Relaxed crystal structures

Ag2ScCl7 (P4/mmm), relaxed in r2SCAN+rVV10:
{"group": "P4/mmm", "cell": {"a": 7.386, "c": 4.891}, "sites": [["Ag", "2e", 0, 0.5, 0.5], ["Sc", "1b", 0, 0, 0.5], ["Cl", "1a", 0, 0, 0], ["Cl", "2f", 0, 0.5, 0], ["Cl", "4k", 0.24, 0.24, 0.5]]}

Ag2ScCl7 (P-1), relaxed in r2SCAN+rVV10:
{"group": "P-1", "cell": {"a": 6.191, "b": 6.652, "c": 6.265, "alpha": 94.71, "beta": 100.23, "gamma": 104.76}, "sites": [["Sc", "1a", 0, 0, 0], ["Ag", "2i", 0.1544, 0.2922, 0.5789], ["Cl", "1h", 0.5, 0.5, 0.5], ["Cl", "2i", 0.3567, 0.2244, 0.9218], ["Cl", "2i", 0.0503, 0.6811, 0.7831], ["Cl", "2i", 0.7866, 0.0928, 0.6691]]}

Ag2ScCl7 (C2/c), relaxed in r2SCAN+rVV10:
{"group": "C2/c", "cell": {"a": 12.135, "b": 6.322, "c": 15.497, "beta": 124.61}, "sites": [["Sc", "4a", 0, 0, 0], ["Ag", "8f", 0.9273, 0.5289, 0.8512], ["Cl", "4e", 0, 0.3696, 0.75], ["Cl", "8f", 0.0687, 0.8433, 0.8915], ["Cl", "8f", 0.1538, 0.3036, 0.0486], ["Cl", "8f", 0.1851, 0.8033, 0.1597]]}

Ag2ScCl7 (C2/m), relaxed in r2SCAN+rVV10:
{"group": "C2/m", "cell": {"a": 6.926, "b": 25.024, "c": 6.447, "beta": 117.65}, "sites": [["Sc", "4g", 0, 0.4277, 0], ["Ag", "4g", 0, 0.141, 0], ["Ag", "4g", 0, 0.2854, 0], ["Cl", "4i", 0.7237, 0, 0.269], ["Cl", "8j", 0.2752, 0.0728, 0.2124], ["Cl", "8j", 0.7399, 0.1437, 0.2649], ["Cl", "8j", 0.2383, 0.2138, 0.2501]]}

Ag2ScCl7 (C2/m), relaxed in r2SCAN+rVV10:
{"group": "C2/m", "cell": {"a": 6.677, "b": 10.812, "c": 41.271, "beta": 98.88}, "sites": [["Sc", "4g", 0, 0.3296, 0], ["Cl", "4i", 0.6619, 0, 0.0354], ["Cl", "8j", 0.2171, 0.1763, 0.0338], ["Sc", "8j", 0.8007, 0.3294, 0.1435], ["Cl", "4i", 0.4643, 0, 0.1786], ["Cl", "4i", 0.1386, 0, 0.1082], ["Cl", "8j", 1.0183, 0.1762, 0.1774], ["Cl", "8j", 0.5834, 0.1764, 0.1097], ["Ag", "4i", 0.5378, 0, 0.2875], ["Ag", "8j", 0.5364, 0.3337, 0.2874], ["Cl", "4i", 0.1867, 0, 0.3243], ["Cl", "8j", 0.187, 0.3331, 0.3244], ["Cl", "4i", 0.8869, 0, 0.2504], ["Cl", "8j", 0.8868, 0.3332, 0.251], ["Ag", "4i", 0.1777, 0, 0.4291], ["Ag", "8j", 0.1777, 0.3333, 0.4291], ["Cl", "4i", 0.8279, 0, 0.4659], ["Cl", "8j", 0.8279, 0.3333, 0.4659], ["Cl", "4i", 0.5274, 0, 0.3923], ["Cl", "8j", 0.5274, 0.3334, 0.3923]]}

Ag2ScCl7 (P-1), relaxed in r2SCAN+rVV10:
{"group": "P-1", "cell": {"a": 10.191, "b": 9.83, "c": 5.864, "alpha": 96.13, "beta": 82.94, "gamma": 121.62}, "sites": [["Sc", "2i", 0.1407, 0.7229, 0.0193], ["Ag", "2i", 0.2796, 0.4252, -0.0261], ["Ag", "2i", 0.3838, 0.1227, 0.0374], ["Cl", "2i", 0.1717, 0.9258, 0.3119], ["Cl", "2i", 0.3082, 0.6542, 0.2173], ["Cl", "2i", 0.4952, 0.3907, 0.243], ["Cl", "2i", 0.6353, 0.1045, 0.2373], ["Cl", "2i", 0.7311, 0.7841, 0.267], ["Cl", "2i", 0.9178, 0.5136, 0.2625], ["Cl", "2i", 0.0444, 0.2432, 0.1874]]}

Ag2ScCl7 (P-1), relaxed in r2SCAN+rVV10:
{"group": "P-1", "cell": {"a": 13.58, "b": 6.219, "c": 6.91, "alpha": 94.56, "beta": 58.05, "gamma": 82.92}, "sites": [["Sc", "2i", 0.5763, 0.7321, -0.0099], ["Ag", "2i", 0.1433, 0.4161, 0.0063], ["Ag", "2i", 0.8583, 0.0768, 0.4761], ["Cl", "2i", 0.3811, 0.6248, 0.2625], ["Cl", "2i", 0.5007, 0.0954, 0.2335], ["Cl", "2i", 0.648, 0.5444, 0.2065], ["Cl", "2i", 0.7889, 0.9466, 0.2403], ["Cl", "2i", 0.9397, 0.3501, 0.2271], ["Cl", "2i", 0.083, 0.7689, 0.2707], ["Cl", "2i", 0.2209, 0.208, 0.2741]]}

AgCl2 (C2/m), relaxed in r2SCAN+rVV10:
{"group": "C2/m", "cell": {"a": 7.164, "b": 3.561, "c": 6.61, "beta": 121.67}, "sites": [["Ag", "2a", 0, 0, 0], ["Cl", "4i", 0.7495, 0, 0.2556]]}

Ag2ScCl7 (P-1), relaxed in r2SCAN+rVV10:
{"group": "P-1", "cell": {"a": 6.676, "b": 6.352, "c": 40.747, "alpha": 92.63, "beta": 90.87, "gamma": 58.3}, "sites": [["Sc", "2i", 0.6708, 0.6584, -0.0001], ["Sc", "2i", 0.3345, 0.3725, 0.143], ["Sc", "2i", 0.9929, 0.0556, 0.1431], ["Ag", "2i", 0.9219, 0.0957, 0.2869], ["Ag", "2i", 0.5886, 0.7622, 0.2871], ["Ag", "2i", 0.2555, 0.4286, 0.2869], ["Ag", "2i", 0.4176, 0.1426, 0.429], ["Ag", "2i", 0.0843, 0.8094, 0.429], ["Ag", "2i", 0.7509, 0.476, 0.429], ["Cl", "2i", 0.6271, 0.0114, 0.0352], ["Cl", "2i", 0.0058, 0.3645, 0.0341], ["Cl", "2i", 0.3589, 0.6596, 0.0339], ["Cl", "2i", 0.2925, 0.7255, 0.1781], ["Cl", "2i", 0.0367, 0.7024, 0.1079], ["Cl", "2i", 0.6701, 0.0767, 0.177], ["Cl", "2i", 0.6577, 0.3492, 0.109], ["Cl", "2i", 0.0215, 0.3744, 0.177], ["Cl", "2i", 0.3043, 0.0551, 0.1091], ["Cl", "2i", 0.5342, 0.1085, 0.3239], ["Cl", "2i", 0.201, 0.7745, 0.3239], ["Cl", "2i", 0.8681, 0.4406, 0.3239], ["Cl", "2i", 0.3119, 0.0822, 0.2501], ["Cl", "2i", 0.9751, 0.7499, 0.2503], ["Cl", "2i", 0.6443, 0.4174, 0.2501], ["Cl", "2i", 0.03, 0.1551, 0.4658], ["Cl", "2i", 0.6966, 0.8217, 0.4658], ["Cl", "2i", 0.3634, 0.4882, 0.4658], ["Cl", "2i", 0.8053, 0.1303, 0.3921], ["Cl", "2i", 0.472, 0.797, 0.3921], ["Cl", "2i", 0.1386, 0.4637, 0.3921]]}

Ag2ScCl7 (P-1), relaxed in r2SCAN+rVV10:
{"group": "P-1", "cell": {"a": 6.463, "b": 6.325, "c": 24.813, "alpha": 89.66, "beta": 85.06, "gamma": 81.46}, "sites": [["Ag", "2i", 0.0222, 0.3847, 0.1395], ["Ag", "2i", 0.2573, 0.9668, 0.0342], ["Ag", "2i", 0.2756, 0.8412, 0.1784], ["Ag", "2i", 0.4702, 0.6963, 0.7813], ["Sc", "2i", 0.0142, 0.0827, 0.4288], ["Sc", "2i", 0.474, 0.834, 0.6399], ["Cl", "2i", 0.059, 0.921, 0.8025], ["Cl", "2i", 0.0652, 0.7962, 0.942], ["Cl", "2i", 0.1016, 0.2175, 0.5168], ["Cl", "2i", 0.1208, 0.0606, 0.6521], ["Cl", "2i", 0.122, 0.6761, 0.0828], ["Cl", "2i", 0.1137, 0.5529, 0.2231], ["Cl", "2i", 0.1672, 0.3739, 0.3795], ["Cl", "2i", 0.3392, 0.6894, 0.5596], ["Cl", "2i", 0.3702, 0.5414, 0.6974], ["Cl", "2i", 0.384, 0.3944, 0.8373], ["Cl", "2i", 0.3718, 0.8743, 0.4102], ["Cl", "2i", 0.409, 0.2543, 0.9848], ["Cl", "2i", 0.4412, 0.1325, 0.1342], ["Cl", "2i", 0.4298, 0.0082, 0.2754]]}
